Relaxed surfaces of Ti4B7Au (P-3m1)

Miller indices refer to the conventional cell with roughly a = 3.0 Å, c = 29.2 Å. A slab's termination, or an adsorbate's site, needn't be the most stable one. Unless it was free, the lattice is the bulk crystal's, which may come from another functional.

A (0001) slab (2 Au, 14 B and 8 Ti atoms), relaxed in r2SCAN:
24
Lattice="3.0265 0 0 -1.5132 2.621 0 0 0 41.4511" pbc="T T F"
Au 1.513 0.874 7.396
Ti 0 0 9.509
B 0 1.747 11.048
B 1.513 0.874 11.065
Ti 0 0 12.67
B 1.513 0.874 14.286
B 0 1.747 14.282
Ti 0 0 15.898
B 1.513 0.874 17.506
B 0 1.747 17.504
Ti 0 0 19.114
B 1.513 0.874 20.726
B 0 1.747 20.725
Ti 0 0 22.337
B 1.513 0.874 23.947
B 0 1.747 23.945
Ti 0 0 25.553
B 1.513 0.874 27.169
B 0 1.747 27.166
Ti 0 0 28.781
B 1.513 0.874 30.404
B 0 1.747 30.387
Ti 0 0 31.943
Au 0 1.747 34.055
